Relaxed structures: amorphous SiO2/HfO2 with an oxide layer of 75% Zr and 25% Cs

Each slab has the added oxide between SiO2 below and HfO2 above. Learned potentials melted, quenched and relaxed it. DFT then relaxed only its middle, for up to 12 steps.

A slab (Cs2Hf24O109Si24Zr6), relaxed in r2SCAN:
165
Lattice="10.5 0 0 0 10.5 0 0 0 30" pbc="T T F"
O 1.109 0.936 5.445
O 3.78 10.468 5.367
O 6.567 9.819 5.625
O 9.047 0.356 5.656
O 8.426 7.992 5.784
Si 2.573 0.771 6.126
Si 8.095 9.594 6.157
Si 10.237 1.318 6.28
O 10.096 2.97 6.29
O 6.473 6.124 6.282
Si 5.128 10.182 6.291
O 3.135 2.263 6.465
O 8.878 5.301 6.529
Si 7.968 6.648 6.639
O 5.051 3.951 6.81
O 5.435 1.147 6.973
O 4.681 8.892 7.176
Si 4.541 2.48 7.261
Si 9.962 4.317 7.253
Si 5.628 5.337 7.433
O 0.673 5.413 7.532
O 2.347 10.496 7.562
O 10.433 0.871 7.835
O 8.275 9.634 7.77
O 4.578 6.407 8.041
O 2.32 7.533 7.951
O 7.896 7.128 8.209
Si 3.906 7.888 8.19
Si 0.96 6.769 8.426
O 10.276 7.886 8.414
O 6.603 4.826 8.632
Si 1.273 0.52 8.666
O 9.624 3.639 8.699
Si 8.754 8.41 8.722
O 4.354 2.448 8.867
Si 7.915 3.811 9.227
O 7.286 2.273 9.339
O 1.781 1.814 9.505
O 3.151 4.577 9.662
O 3.975 8.191 9.787
O 0.645 10.037 9.826
O 0.933 6.105 9.903
Si 4.257 3.471 10.138
O 8.699 9.008 10.213
Si 2 5.159 10.654
O 8.295 3.768 10.848
Si 9.819 10.09 10.812
O 9.051 1.04 10.93
Si 7.855 2.152 10.911
O 5.456 4.316 10.867
Si 2.005 2.232 11.083
O 3.619 2.51 11.288
O 1.38 3.792 11.331
Si 3.722 7.552 11.294
O 2.717 6.285 11.582
O 5.141 6.878 11.733
O 1.488 1.111 12.058
Si 5.673 5.385 12.135
O 6.878 1.921 12.175
O 3.273 8.826 12.157
O 10.215 9.539 12.249
O 7.161 5.659 12.706
Cs 6.654 9.372 12.667
Hf 1.599 9.607 12.958
O 4.942 4.559 13.349
Zr 5.927 2.863 13.771
Cs 10.3 3.029 13.858
O 1.213 7.917 14.011
O 1.877 0.202 14.525
O 7.349 3.669 14.727
Zr 7.514 5.797 14.734
O 6.728 7.648 14.875
O 4.962 1.621 14.981
O 9.401 6.22 15.151
Zr 0.534 7.294 15.695
O 10.16 9.138 16.195
O 5.116 9.782 16.229
Zr 1.474 0.025 16.397
Si 4.761 0.856 16.4
O 6.244 5.677 16.439
O 10.493 1.458 16.483
O 2.176 8.643 16.469
O 8.057 0.292 16.72
Zr 5.969 8.053 16.654
O 0.496 4.06 16.887
O 3.682 4.499 16.935
O 3.221 1.011 17.019
Si 8.925 9.524 17.149
O 4.261 7.016 17.15
Si 4.906 5.464 17.344
O 1.37 6.466 17.442
O 7.936 8.254 17.374
O 5.709 1.495 17.545
Si 10.423 2.688 17.486
Zr 2.085 4.557 18.151
O 8.989 2.817 18.309
Hf 2.636 8.044 18.298
Hf 7.433 1.21 18.416
O 1.444 10.106 18.582
O 1.06 2.439 18.677
O 9.374 9.729 18.735
O 5.506 5.026 18.816
O 5.873 7.857 18.949
O 3.883 9.649 19.073
Hf 2.943 0.999 19.25
O 3.511 2.961 19.237
O 3.132 6.213 19.214
O 8.199 6.252 19.233
O 6.775 2.645 19.646
Hf 7.964 8.175 19.585
O 6.938 10.213 19.595
Hf 7.945 4.388 19.655
O 1.432 8.006 20.127
O 1.288 4.615 20.181
Hf 0.252 9.829 20.379
Hf 5.059 3.174 20.492
Hf 5.464 6.389 20.485
Hf 5.307 9.493 20.509
Hf 0.312 2.668 20.642
O 1.627 1.004 20.794
O 4.462 1.069 20.84
O 9.563 1.093 20.886
Hf 2.101 6.277 20.898
O 9.35 4.111 20.968
O 6.567 4.726 21.027
O 9.407 8.405 21
O 3.957 4.852 21.149
O 4.014 7.837 21.106
O 6.682 7.988 21.157
O 0.172 2.825 22.684
O 5.425 2.825 22.689
O 0.175 6.321 22.682
O 5.425 6.327 22.69
O 0.174 9.822 22.683
O 5.428 9.822 22.688
O 2.9 2.828 22.886
O 8.145 2.826 22.877
O 2.898 6.329 22.884
O 8.148 6.329 22.877
O 2.897 9.83 22.886
O 8.149 9.826 22.878
Hf 4.013 1.078 23.177
Hf 9.263 1.078 23.165
Hf 4.014 4.58 23.174
Hf 9.262 4.577 23.163
Hf 4.012 8.08 23.176
Hf 9.264 8.077 23.164
Hf 1.426 2.827 24.27
Hf 6.679 2.825 24.271
Hf 1.426 6.325 24.27
Hf 6.681 6.327 24.271
Hf 1.424 9.826 24.271
Hf 6.681 9.824 24.271
O 0.133 1.077 24.639
O 5.387 1.076 24.646
O 0.132 4.577 24.638
O 5.386 4.58 24.646
O 0.132 8.077 24.639
O 5.386 8.082 24.646
O 2.573 1.078 24.701
O 7.829 1.076 24.693
O 2.574 4.577 24.698
O 7.827 4.577 24.69
O 2.572 8.077 24.699
O 7.829 8.075 24.694

A slab (Cs2Hf24O109Si24Zr6), relaxed in r2SCAN:
165
Lattice="10.5 0 0 0 10.5 0 0 0 29" pbc="T T F"
O 0.8 4.905 5.141
O 2.121 7.28 5.125
O 3.674 9.359 5.43
O 4.831 1.484 5.534
O 0.813 2.128 5.486
O 10.127 7.461 5.496
O 3.021 3.514 5.601
Si 0.868 6.426 5.708
O 6.137 9.443 5.765
Si 1.425 3.586 5.889
O 0.05 10.174 5.899
Si 4.831 10.38 6.008
Si 3.241 7.932 6.096
Si 4.372 2.923 6.29
O 5.405 4.219 6.274
O 4.287 6.705 6.281
Si 9.913 8.779 6.449
O 6.742 6.724 6.517
Si 0.687 0.964 6.636
O 8.355 8.876 6.679
Si 6.857 8.357 6.761
Si 5.452 5.758 6.888
O 1.055 6.288 7.327
O 2.126 0.716 7.378
O 1.073 3.748 7.464
O 2.691 8.242 7.614
O 4.603 10.493 7.601
O 4.023 2.496 7.833
O 10.264 1.556 7.86
O 0.096 8.623 7.912
Si 3.498 0.993 8.231
Si 1.317 7.613 8.217
O 6.269 8.581 8.247
O 5.309 5.519 8.494
Si 0.381 2.865 8.619
O 9.627 3.761 9.154
O 1.529 7.293 9.743
Si 6.754 8.912 9.73
O 3.541 0.618 9.808
O 7.716 10.197 9.767
O 1.228 2.37 9.896
Si 5.069 5.409 10.124
O 7.892 7.795 10.152
O 5.404 3.837 10.31
O 7.451 2.031 10.41
O 5.324 9.154 10.521
Si 9.307 4.371 10.615
O 3.512 5.571 10.602
O 9.779 5.919 10.599
Si 8.18 0.688 10.938
Si 3.978 10.025 10.949
O 9.798 0.857 11.011
Si 6.652 3.226 11.098
O 7.767 4.412 11.092
Si 9.085 7.293 11.125
O 5.899 6.333 11.239
Si 1.476 7.981 11.184
O 2.592 9.16 11.233
Si 0.39 2.027 11.267
O 10.375 8.289 11.443
O 10.046 3.373 11.658
Si 2.871 5.535 12.106
O 1.938 6.877 12.288
O 4.384 0.21 12.356
O 7.582 0.251 12.382
O 1.472 1.718 12.421
O 1.912 4.274 12.409
O 5.997 2.696 12.479
O 8.302 6.92 12.48
Si 6.696 6.579 12.709
O 3.998 5.5 13.239
Si 1.761 2.992 13.424
Zr 5.973 0.662 13.473
O 6.693 5.211 13.589
O 6.267 7.805 13.667
Zr 5.174 4.022 13.975
O 3.206 2.881 14.224
O 0.494 3.077 14.395
Cs 10.169 6.213 14.702
O 6.055 2.192 14.83
Cs 2.985 8.448 14.909
O 5.674 10.032 15.115
Hf 6.58 8.38 15.657
O 8.779 1.469 16.016
O 4.989 4.163 15.973
O 8.459 9.014 16.026
O 8.78 4.108 16.246
O 5.203 7.057 16.189
Hf 10.455 2.71 16.322
O 1.72 1.499 16.419
Zr 7.25 2.744 16.357
Hf 3.161 2.99 16.363
O 1.625 4.253 16.422
Zr 5.106 5.728 17.638
Zr 8.7 10.261 17.56
O 3.904 1.66 17.746
O 6.879 1.296 17.812
O 7.158 6.526 17.779
O 3.154 6.644 17.818
O 0.138 9.23 17.809
O 6.595 9.18 17.767
O 10.394 6.381 17.915
O 10.268 1.197 17.968
O 6.88 3.947 18.01
O 3.385 9.504 17.973
O 3.508 4.162 18.067
Hf 1.61 0.151 18.169
O 10.403 3.79 18.152
Hf 8.685 5.246 18.302
Hf 1.652 5.295 18.339
Zr 5.165 0.098 18.375
O 5.14 6.857 19.392
Hf 6.959 7.885 19.429
Hf 10.405 7.929 19.428
Hf 3.343 7.974 19.442
O 1.767 1.585 19.547
O 8.619 9.279 19.537
Hf 6.906 2.64 19.621
Hf 3.588 2.806 19.593
Hf 10.305 2.47 19.653
O 8.573 1.544 19.848
O 1.625 6.841 19.771
O 8.681 6.76 19.771
O 5.213 1.456 19.887
O 1.635 9.378 19.927
O 5.199 4.02 20.042
O 1.765 4.108 19.991
O 8.643 4.082 19.98
O 5.169 9.307 19.972
O 10.421 2.947 21.634
O 3.422 2.95 21.63
O 6.92 2.952 21.632
O 3.422 8.198 21.646
O 6.92 8.2 21.646
O 10.421 8.196 21.645
O 3.422 0.225 21.834
O 6.925 0.225 21.836
O 10.422 0.219 21.838
O 3.421 5.477 21.831
O 6.927 5.477 21.836
O 10.424 5.475 21.832
Hf 1.672 4.362 22.116
Hf 5.173 4.365 22.116
Hf 8.674 4.362 22.119
Hf 1.673 9.61 22.13
Hf 5.172 9.612 22.13
Hf 8.671 9.61 22.132
Hf 3.423 1.701 23.215
Hf 6.923 1.7 23.217
Hf 10.423 1.696 23.218
Hf 3.423 6.943 23.225
Hf 6.924 6.946 23.227
Hf 10.424 6.943 23.225
O 1.673 0.552 23.648
O 5.173 0.553 23.646
O 1.675 2.991 23.587
O 5.169 2.993 23.587
O 8.668 2.989 23.589
O 1.672 5.796 23.647
O 5.173 5.798 23.645
O 8.678 5.796 23.65
O 1.673 8.238 23.601
O 5.171 8.238 23.601
O 8.668 8.237 23.603
O 8.673 0.551 23.651

A slab (Cs2Hf24O109Si24Zr6), relaxed in r2SCAN:
165
Lattice="10.5 0 0 0 10.5 0 0 0 30" pbc="T T F"
O 8.537 1.519 5.463
O 7.627 9.33 5.499
O 7.318 6.586 5.565
O 8.149 4.062 5.738
O 9.685 7.836 5.695
O 0.241 3.421 5.805
O 1.026 5.926 5.969
Si 9.214 2.897 6.122
O 5.529 4.662 6.11
Si 8.112 7.9 6.129
Si 7.677 0.293 6.193
Si 7.079 5.138 6.299
O 2.837 4.144 6.357
Si 0.442 7.311 6.548
O 6.146 0.677 6.627
Si 1.261 4.443 6.607
O 1.574 8.473 6.813
Si 4.309 4.074 7.035
O 4.557 2.524 7.348
O 8.451 0.153 7.611
O 9.367 2.627 7.72
O 7.882 7.853 7.75
Si 5.653 1.527 7.946
O 7.405 5.312 7.891
O 10.353 6.924 7.998
O 3.285 7.091 8.111
O 0.984 4.418 8.226
Si 2.449 8.462 8.197
Si 8.473 1.536 8.48
O 7.002 2.208 8.549
O 4.376 4.827 8.47
O 3.362 9.729 8.545
Si 7.291 6.694 8.739
O 5.745 7.101 8.887
Si 4.351 6.326 9.046
O 5.117 0.785 9.281
Si 0.047 7.563 9.474
O 1.456 8.361 9.47
O 9.368 0.988 9.728
Si 0.706 4.668 9.814
O 9.441 8.678 9.896
Si 3.97 10.35 9.893
O 7.934 6.602 10.219
O 0.235 6.178 10.31
O 10.135 3.656 10.534
O 2.148 4.406 10.51
O 2.74 0.613 10.589
O 3.884 6.691 10.559
Si 9.457 10.135 10.654
O 4.627 9.243 10.95
O 0.391 9.954 11.429
Si 4.65 7.703 11.57
O 8.209 10.426 11.616
Si 1.636 0.435 11.779
Si 7.644 6.646 11.846
O 6.019 6.88 11.916
O 0.832 1.796 12.015
Si 10.354 3.073 12.055
Si 2.412 4.214 12.1
O 3.403 2.924 12.198
O 5.639 1.284 12.43
O 8.152 5.276 12.488
O 8.272 7.867 12.744
O 0.9 4.13 12.781
O 3.129 5.464 12.787
O 8.989 2.705 12.889
Si 4.745 2.538 13.014
O 2.495 10.355 13.007
O 4.104 7.927 13.082
Zr 7.649 0.92 13.245
O 5.572 3.912 13.31
Cs 0.788 7.348 13.647
Zr 4.39 10.1 13.654
O 6.452 9.554 13.803
Zr 4.556 5.857 14.112
Si 7.878 8.724 14.127
Zr 7.706 4.187 14.158
O 8.8 10.079 14.243
O 4.253 1.738 14.375
O 6.507 5.82 14.662
O 7.084 2.313 14.751
O 3.821 4.404 15.227
O 8.063 7.797 15.419
O 3.954 9.38 15.361
O 3.314 6.881 15.791
O 8.679 4.714 15.873
Zr 5.157 2.737 16.014
O 0.999 4.641 16.191
Si 4.111 8.207 16.446
Zr 7.328 6.224 16.59
O 5.234 0.989 16.811
O 6.124 4.393 16.83
Hf 2.785 5.054 16.823
O 5.58 7.549 16.751
Cs 10.129 0.628 16.878
O 3.798 3.375 17.529
Hf 10.255 4.543 17.739
O 3.74 8.821 17.899
O 9.045 6.276 18.032
O 0.847 2.988 18.438
O 1.172 5.926 18.447
O 8.897 9.039 18.401
O 3.883 5.944 18.461
O 1.123 9.194 18.48
O 6.511 6.06 18.63
Hf 5.251 0.684 18.748
O 6.252 2.483 18.734
Hf 5.248 4.3 18.829
O 6.212 9.438 18.773
Hf 10.308 7.752 18.905
Hf 5.159 7.673 18.986
O 8.8 4.096 19.444
O 3.428 0.787 19.469
O 8.775 0.835 19.805
Hf 2.036 2.539 20.006
Hf 2.316 9.517 19.975
Hf 7.86 9.505 20.025
Hf 7.752 2.43 20.142
O 3.595 4.017 20.061
Hf 2.459 5.904 20.14
Hf 7.893 5.929 20.13
O 3.632 7.79 20.278
O 9.004 7.604 20.453
O 1.211 0.72 20.598
O 6.348 0.743 20.579
O 6.436 4.332 20.572
O 1.137 7.647 20.552
O 6.465 7.643 20.573
O 1.162 4.316 20.66
O 2.337 2.468 22.226
O 7.585 2.473 22.205
O 2.336 5.973 22.229
O 7.583 5.977 22.208
O 2.337 9.475 22.227
O 7.582 9.484 22.204
O 5.056 2.475 22.409
O 10.31 2.47 22.413
O 5.053 5.977 22.405
O 10.31 5.974 22.416
O 5.053 9.476 22.407
O 10.309 9.473 22.411
Hf 0.928 0.722 22.708
Hf 6.173 0.727 22.688
Hf 0.925 4.222 22.71
Hf 6.171 4.227 22.689
Hf 0.926 7.724 22.71
Hf 6.17 7.728 22.686
Hf 3.592 2.473 23.808
Hf 8.833 2.471 23.794
Hf 3.592 5.974 23.808
Hf 8.833 5.975 23.795
Hf 3.592 9.474 23.809
Hf 8.833 9.475 23.792
O 2.296 0.726 24.185
O 4.741 0.723 24.225
O 7.54 0.731 24.164
O 9.982 0.721 24.227
O 2.295 4.224 24.185
O 4.739 4.226 24.223
O 7.54 4.228 24.162
O 9.979 4.221 24.226
O 2.296 7.726 24.185
O 4.74 7.724 24.224
O 7.54 7.733 24.158
O 9.98 7.725 24.228

A slab (Cs2Hf24O109Si24Zr6), relaxed in r2SCAN:
165
Lattice="10.5 0 0 0 10.5 0 0 0 30" pbc="T T F"
O 0.289 7.352 5.477
O 8.168 8.371 5.476
O 7.539 0.433 5.636
O 5.524 9.154 5.607
O 8.546 5.795 5.685
O 2.95 8.216 5.682
O 7.878 3.098 6.011
Si 9.219 7.242 6.01
Si 7.068 9.426 6.077
O 3.415 0.221 6.338
Si 4.06 9.236 6.337
O 9.895 1.526 6.404
O 10.325 4.081 6.382
Si 1.636 7.568 6.404
Si 8.265 1.59 6.513
O 1.94 2.366 6.531
Si 8.732 4.411 6.504
Si 0.412 2.685 6.947
O 2.099 6.208 7.176
Si 2.875 1.327 7.382
O 9.375 7.399 7.628
O 1.203 8.597 7.593
O 7.112 9.356 7.709
O 4.313 8.902 7.888
O 4.19 2.051 8.027
O 8.316 4.594 8.048
O 7.849 1.303 8.091
O 9.588 9.929 8.341
O 6.4 6.806 8.424
Si 10.303 8.498 8.391
O 1.874 0.763 8.572
O 0.317 2.795 8.576
O 5.764 4.244 8.577
O 3.12 4.274 8.602
Si 2.657 5.803 8.651
Si 8.041 10.284 8.677
Si 6.981 5.267 8.793
Si 5.088 7.756 8.839
Si 4.426 3.384 8.93
O 3.954 6.67 9.107
Si 1.073 1.781 9.6
O 1.539 5.984 9.823
O 0.041 8.124 9.927
O 7.859 9.946 10.246
O 7.449 5.249 10.317
O 5.145 8.49 10.281
O 4.604 3.256 10.515
O 2.272 2.255 10.624
O 10.472 1.307 10.689
Si 1.124 7.252 10.748
O 3.53 10.425 10.778
O 2.458 8.07 11.107
Si 3.877 8.909 11.23
Si 2.982 1.157 11.64
Si 8.354 9.513 11.75
Si 7.003 5.18 11.862
O 8.368 7.902 12.026
Si 4.866 3.249 12.103
O 0.299 6.76 12.072
O 5.957 6.354 12.156
O 9.884 9.892 12.169
Si 0.116 0.834 12.272
O 6.439 3.681 12.258
O 4.201 1.796 12.497
O 1.734 0.656 12.576
O 8.464 5.368 12.629
Si 9.298 6.79 12.756
O 4.301 8.793 12.758
O 7.331 10.221 12.759
O 4.071 4.256 13.078
Cs 1.141 4.149 13.222
O 10.028 1.774 13.408
Zr 5.502 7.517 13.777
O 9.475 6.832 14.359
Si 7.331 10.202 14.42
O 6.441 5.8 14.642
O 6.606 8.802 14.812
O 6.491 1.012 14.901
O 4.027 6.753 14.853
Cs 1.667 8.8 14.858
Zr 4.51 4.807 14.965
O 8.852 10.31 14.986
O 8.891 3.62 15.246
Hf 8.246 5.454 15.287
Zr 9.402 1.736 15.489
O 2.811 4.185 15.818
O 5.733 3.712 16.09
O 0.652 2.036 16.396
Hf 6.114 1.921 16.636
O 8.075 6.013 17.103
O 4.378 1.156 17.158
O 8.064 1.42 17.153
Hf 1.745 3.473 17.236
O 0.463 4.934 17.59
O 6.206 2.233 18.846
O 2.313 2.277 18.825
O 2.804 4.796 18.814
O 5.979 4.944 18.942
O 2.645 7.354 18.914
O 5.983 7.452 18.949
O 9.7 10.1 18.859
O 2.54 10.189 18.934
O 6.183 10.235 18.902
Zr 7.668 6.212 18.981
O 9.687 7.125 19.022
Zr 4.371 0.77 19.095
Hf 7.973 0.852 19.145
O 9.738 2.154 19.055
Hf 0.989 6.135 19.114
Hf 0.833 0.757 19.358
Hf 4.365 6.097 19.388
O 8.082 4.592 20.213
Hf 6.146 3.502 20.391
O 0.793 4.608 20.443
Zr 9.618 8.656 20.43
Hf 2.657 3.48 20.481
Hf 2.613 8.744 20.469
Hf 6.164 8.822 20.454
Hf 9.643 3.396 20.555
O 7.935 9.873 20.65
O 4.372 9.818 20.651
O 4.321 2.117 20.769
O 4.363 4.636 20.822
O 0.853 9.853 20.796
O 7.852 2.114 20.9
O 0.944 7.325 20.918
O 7.822 7.352 20.866
O 0.948 2.074 20.983
O 4.327 7.329 20.965
O 2.628 3.244 22.593
O 6.125 3.241 22.592
O 9.628 3.239 22.592
O 2.621 8.492 22.588
O 6.128 8.49 22.59
O 9.63 8.489 22.59
O 2.628 0.718 22.784
O 6.127 0.714 22.782
O 9.628 0.713 22.781
O 2.626 5.966 22.783
O 6.128 5.964 22.784
O 9.627 5.961 22.779
Hf 0.878 1.834 23.075
Hf 4.378 1.835 23.076
Hf 7.878 1.832 23.074
Hf 0.876 7.083 23.072
Hf 4.377 7.082 23.071
Hf 7.879 7.081 23.072
Hf 2.627 4.498 24.176
Hf 6.127 4.496 24.175
Hf 9.627 4.497 24.174
Hf 2.626 9.746 24.172
Hf 6.127 9.747 24.172
Hf 9.627 9.746 24.173
O 0.877 3.206 24.547
O 4.378 3.207 24.549
O 7.877 3.205 24.544
O 0.877 8.455 24.546
O 4.373 8.456 24.539
O 7.879 8.455 24.542
O 0.876 0.397 24.602
O 4.378 0.397 24.601
O 7.876 0.396 24.601
O 0.875 5.648 24.601
O 4.377 5.648 24.601
O 7.879 5.647 24.602

A slab (Cs2Hf24O109Si24Zr6), relaxed in r2SCAN:
165
Lattice="10.5 0 0 0 10.5 0 0 0 30" pbc="T T F"
O 8.62 4.161 5.41
O 5.714 4.137 5.603
O 0.747 5.16 5.568
O 2.702 7.331 5.696
O 5.277 7.773 5.882
O 3.892 2.138 6.03
O 7.341 6.293 6.02
Si 7.195 4.681 6.081
Si 10.064 4.243 6.23
O 3.81 9.864 6.208
O 3.202 4.806 6.319
Si 2.022 5.938 6.285
Si 3.845 8.242 6.45
Si 4.367 3.67 6.453
O 0.061 2.708 6.579
Si 6.628 7.547 6.736
O 7.486 8.92 6.668
O 9.301 0.423 6.849
Si 3.911 0.792 6.988
Si 8.727 9.537 7.5
O 7.202 4.192 7.619
O 9.757 8.275 7.582
Si 9.943 1.676 7.703
O 9.688 4.899 7.681
O 1.394 6.51 7.668
O 2.667 0.768 7.999
O 5.21 1.019 7.984
O 4.679 3.568 8.042
O 3.847 7.892 8.054
O 6.277 7.185 8.303
Si 0.535 7.675 8.388
Si 8.517 4.153 8.538
O 1.433 8.998 8.632
O 8.979 2.593 8.655
O 0.371 0.977 8.835
Si 1.675 0.043 9.036
Si 5.148 2.332 8.971
O 8.257 10.079 8.95
Si 4.896 7.31 9.161
O 6.611 2.458 9.711
O 8.143 5.019 9.822
O 0.193 7.07 9.847
O 4.521 6.021 10.073
O 4.788 8.566 10.126
O 4.128 2.367 10.216
O 2.271 0.189 10.533
Si 8.079 9.842 10.573
O 9.149 8.734 11.037
O 8.168 0.843 11.22
Si 7.276 2.203 11.189
Si 10.071 7.397 11.305
Si 8.226 4.966 11.434
O 6.774 9.297 11.374
Si 5.28 8.792 11.624
O 8.325 3.347 11.697
Si 4.228 5.949 11.687
Si 4.435 2.727 11.77
O 9.441 5.967 11.8
Si 2.846 0.259 12.064
O 4.319 4.341 12.058
O 5.946 2.214 12.16
O 4.263 9.903 12.169
O 7 5.513 12.286
O 2.834 6.46 12.272
O 5.184 7.267 12.345
O 3.289 1.816 12.51
O 0.446 7.832 12.55
O 1.779 10.079 13.018
Zr 2.192 7.971 13.501
Zr 6.72 6.442 14.065
O 6.824 8.564 14.269
Cs 9.503 9.936 14.339
O 3.529 9.037 14.568
Cs 1.927 3.845 14.718
O 5.578 4.95 14.814
O 1.718 7.016 15.145
O 8.351 6.452 15.156
Si 6.322 8.666 15.797
O 5.473 7.287 15.934
Si 3.713 9.877 15.884
O 3.519 0.991 16.063
O 5.381 9.969 16.086
Hf 5.205 5.431 16.67
O 7.468 8.638 16.942
O 10.411 8.19 17.044
O 3.233 5.464 17.143
Zr 8.854 6.812 17.08
Zr 1.558 7.023 17.14
O 3.079 9.041 17.125
Hf 5.194 1.543 17.158
O 0.018 5.543 17.213
O 7.136 5.4 17.294
O 6.867 0.798 17.708
O 5.099 3.49 17.701
O 4.547 0.852 18.847
O 1.674 3.291 18.835
O 8.734 3.331 18.865
Hf 7.163 9.656 18.894
O 1.661 0.391 18.959
O 8.98 0.418 18.962
O 5.187 5.735 19.029
O 1.695 8.287 19.014
O 8.764 8.387 19.035
O 5.287 8.708 19.011
Hf 3.333 4.536 19.101
Hf 7.084 4.567 19.139
O 1.693 5.828 19.079
O 8.772 5.865 19.095
Hf 10.477 4.435 19.192
Zr 3.384 9.536 19.186
Zr 0.008 9.543 19.324
O 6.69 2.831 20.203
Hf 8.644 1.81 20.299
Hf 1.713 1.771 20.378
O 3.595 2.878 20.358
O 10.437 2.759 20.548
Hf 5.269 7.132 20.54
Hf 5.134 1.651 20.674
Hf 1.734 7.012 20.708
Hf 8.694 7.107 20.71
O 3.486 8.071 20.693
O 6.981 8.105 20.713
O 6.913 0.355 20.758
O 10.484 8.055 20.813
O 3.405 5.538 20.928
O 6.995 5.57 20.93
O 0.046 0.272 20.962
O 3.427 0.314 20.972
O 10.497 5.495 20.955
O 1.709 3.747 22.553
O 8.716 3.747 22.553
O 5.207 3.753 22.551
O 1.712 8.996 22.561
O 5.211 9.001 22.559
O 8.72 8.996 22.562
O 5.212 6.279 22.746
O 1.708 1.024 22.756
O 5.21 1.026 22.751
O 8.712 1.023 22.755
O 1.71 6.275 22.754
O 8.713 6.276 22.751
Hf 3.461 5.165 23.035
Hf 6.961 5.166 23.034
Hf 10.462 5.162 23.039
Hf 3.458 10.413 23.044
Hf 6.96 10.414 23.043
Hf 10.462 10.411 23.047
Hf 1.709 2.502 24.141
Hf 5.209 2.502 24.135
Hf 8.71 2.5 24.139
Hf 1.712 7.748 24.146
Hf 5.213 7.749 24.141
Hf 8.715 7.746 24.144
O 3.458 3.797 24.51
O 6.958 3.796 24.505
O 10.459 3.796 24.515
O 3.46 9.045 24.517
O 6.963 9.045 24.515
O 10.465 9.043 24.524
O 3.46 1.356 24.566
O 6.958 1.356 24.564
O 10.458 1.354 24.569
O 3.465 6.602 24.563
O 6.962 6.603 24.562
O 10.461 6.601 24.567
